Relaxed surfaces of Ta2NbC2 (C2/c)

Miller indices refer to the conventional cell with roughly a = 5.5 Å, b = 9.4 Å, c = 5.5 Å, beta = 110.6°. A slab's termination, or an adsorbate's site, needn't be the most stable one. Unless it was free, the lattice is the bulk crystal's, which may come from another functional.

A (10-1) slab (20 C, 10 Nb and 20 Ta atoms), relaxed in r2SCAN:
50
Lattice="6.2044 0 0 0 9.3181 0 0 0 23.8901" pbc="T T F"
C 0.784 0.742 7.34
C 3.87 0.748 7.313
C 0.768 3.911 7.313
C 3.886 3.917 7.34
Ta 2.327 2.347 7.566
Ta 5.429 2.312 7.566
Nb 2.321 5.338 7.59
Ta 5.435 5.299 7.608
Nb 5.423 8.64 7.59
Ta 2.333 8.678 7.608
Ta 0.772 0.748 9.726
Nb 3.882 0.767 9.729
Nb 0.78 3.892 9.729
Ta 3.874 3.911 9.726
C 2.334 5.417 9.727
C 5.422 5.412 9.711
C 2.32 8.565 9.711
C 5.437 8.56 9.727
Ta 0.776 6.976 9.772
Ta 3.878 7.001 9.772
C 0.768 0.778 11.933
Ta 2.327 2.319 11.945
Ta 5.429 2.34 11.945
C 3.87 3.881 11.933
Ta 2.327 5.353 11.945
Nb 5.429 5.368 11.945
Nb 2.327 8.609 11.945
Ta 5.429 8.624 11.945
C 3.886 0.778 11.957
C 0.784 3.881 11.957
Ta 0.776 7.001 14.118
Ta 3.878 6.976 14.118
Ta 3.882 0.748 14.164
Nb 0.772 0.767 14.161
Ta 0.78 3.911 14.164
Nb 3.874 3.892 14.161
C 2.32 5.417 14.163
C 5.437 5.412 14.179
C 2.334 8.565 14.179
C 5.422 8.56 14.163
Ta 2.327 2.347 16.324
Ta 5.43 2.312 16.324
Nb 2.333 5.338 16.3
Ta 5.423 5.299 16.282
Nb 5.435 8.64 16.3
Ta 2.321 8.678 16.282
C 0.784 0.748 16.577
C 3.87 0.742 16.551
C 0.768 3.917 16.551
C 3.886 3.911 16.577

A (131) slab (20 C, 10 Nb and 20 Ta atoms), relaxed in r2SCAN:
50
Lattice="6.9553 0 0 2.8866 8.4868 0 0 0 23.7948" pbc="T T F"
C 1.209 3.165 7.329
C 5.277 1.779 7.394
C 6.716 5.981 7.4
C 2.647 7.363 7.354
Nb 7.277 1.079 7.567
Ta 8.704 5.324 7.593
Nb 7.549 8.088 7.64
Ta 3.257 2.464 7.695
Ta 6.128 3.831 7.667
Ta 4.698 6.669 7.688
Nb 8.032 3.184 9.648
Ta 2.528 7.428 9.629
C 0.39 1.039 9.699
C 3.181 2.456 9.735
Nb 3.865 4.603 9.746
C 1.829 5.311 9.697
C 4.614 6.73 9.727
Ta 2.409 0.366 9.752
Ta 5.294 1.746 9.752
Ta 6.719 6.002 9.769
Ta 3.206 2.457 11.842
C 2.44 0.367 11.883
Ta 7.312 1.064 11.903
C 5.243 1.781 11.894
C 3.885 4.583 11.901
Ta 1.816 5.3 11.891
C 6.689 5.997 11.912
Nb 4.635 6.712 11.854
Nb 7.38 8.138 11.941
Ta 5.922 3.906 11.952
Ta 2.409 0.362 14.026
Nb 5.264 1.761 14.049
Ta 3.834 4.618 14.043
Ta 6.719 5.998 14.042
C 7.3 1.053 14.098
Nb 1.096 3.18 14.147
C 5.948 3.908 14.059
C 8.739 5.325 14.096
C 7.401 8.121 14.068
Ta 2.532 7.423 14.166
Ta 3 2.532 16.128
Ta 5.871 3.899 16.1
Ta 7.317 8.182 16.106
Ta 0.424 1.04 16.202
Nb 1.852 5.284 16.228
Nb 4.466 6.763 16.154
C 2.412 0.383 16.395
C 3.851 4.585 16.401
C 9.368 7.487 16.441
C 7.919 3.199 16.466

A (11-1) slab (12 C, 6 Nb and 12 Ta atoms), relaxed in r2SCAN:
30
Lattice="5.3979 0 0 1.7836 5.9425 0 0 0 25.6148" pbc="T T F"
Nb 1.851 1.871 7.643
Ta 2.734 4.854 7.662
C 5.437 0.791 7.927
C 6.356 3.772 7.964
Ta 4.639 2.663 8.726
Ta 5.513 5.633 8.746
C 2.799 1.6 9.482
C 3.673 4.56 9.473
Nb 1.025 0.509 10.122
Ta 1.927 3.468 10.117
Ta 3.608 1.349 11.489
Nb 4.511 4.316 11.483
C 1.899 0.251 12.141
C 2.775 3.209 12.121
Ta 0.978 2.137 12.812
Ta 1.883 5.105 12.803
C 4.576 1.049 13.474
C 5.485 4.033 13.494
Nb 3.749 2.926 14.132
Ta 4.651 5.893 14.126
Nb 5.451 0.791 15.493
Ta 6.333 3.774 15.498
C 4.587 2.682 16.142
C 5.46 5.642 16.133
Ta 2.747 1.61 16.869
Ta 3.621 4.579 16.889
C 1.038 0.509 17.688
C 1.903 3.47 17.651
Ta 5.526 2.388 17.953
Nb 6.408 5.371 17.972
